Relaxed surfaces of Hf3Ni4Ge4 (Immm)

Miller indices refer to the conventional cell with roughly a = 3.9 Å, b = 6.5 Å, c = 12.8 Å. A slab's termination, or an adsorbate's site, needn't be the most stable one. Unless it was free, the lattice is the bulk crystal's, which may come from another functional.

A (001) slab (8 Ge, 6 Hf and 8 Ni atoms), relaxed in r2SCAN with the first 11 atoms held:
22
Lattice="3.8903 0 0 0 6.4713 0 0 0 26.1817" pbc="T T F"
Hf 1.945 0 6.399
Ni 0 1.889 6.987
Ni 0 4.582 6.987
Ge 1.945 3.236 7.09
Ge 0 0 8.354
Ni 1.945 1.321 8.73
Ni 1.945 5.151 8.73
Hf 0 3.236 9.375
Hf 0 0 11.019
Ge 1.945 1.941 11.019
Ge 1.945 4.53 11.019
Hf 0 3.236 12.638
Ni 1.945 1.269 13.279
Ni 1.945 5.202 13.279
Ge 0 0 13.81
Ge 1.945 3.236 14.606
Ni 0 1.95 15.181
Ni 0 4.521 15.181
Hf 1.945 0 15.926
Hf 1.945 3.236 17.271
Ge 0 1.314 17.521
Ge 0 5.157 17.521

A (001) slab with CO added as an adsorbate (1 C, 16 Ge, 12 Hf, 16 Ni and 1 O atoms), relaxed in r2SCAN with the first 22 atoms held:
46
Lattice="3.8903 6.4713 0 -3.8903 6.4713 0 0 0 26.1817" pbc="T T F"
Ge 0 1.31 6.168
Ge 0 5.162 6.168
Ge 0 7.781 6.168
Ge 0 11.633 6.168
Hf -1.945 3.236 6.397
Hf 1.945 3.236 6.397
Hf -1.945 6.471 7.776
Hf 1.945 6.471 7.776
Ni 0 1.94 8.512
Ni 0 4.531 8.512
Ni 0 8.411 8.512
Ni 0 11.003 8.512
Ge -1.945 3.236 9.052
Ge 1.945 3.236 9.052
Ge 0 0 9.928
Ge 0 6.471 9.928
Ni -1.945 5.178 10.39
Ni 1.945 5.178 10.39
Ni -1.945 7.765 10.39
Ni 1.945 7.765 10.39
Hf 0 3.236 11.019
Hf 0 9.707 11.019
Hf 0 0 12.634
Hf 0.001 6.471 12.619
Ge -1.948 4.525 12.68
Ge 1.946 4.525 12.682
Ge -1.947 8.418 12.681
Ge 1.946 8.417 12.682
Hf -0.003 3.246 14.377
Hf -0.003 9.697 14.376
Ni -1.943 5.15 14.96
Ni 1.94 5.136 14.973
Ni -1.942 7.793 14.962
Ni 1.941 7.807 14.971
Ge 0.013 6.471 15.3
Ge 3.888 6.472 15.321
Ge 1.927 3.216 16.634
Ge 1.928 9.726 16.634
Ni -0.031 1.91 16.677
Ni -0.013 4.606 16.74
Ni -0.01 8.343 16.727
Ni -0.032 11.035 16.677
Hf -1.943 6.468 17.339
Hf 2.005 6.471 17.374
C -0.119 6.428 18.374
O 0.92 6.427 19.129
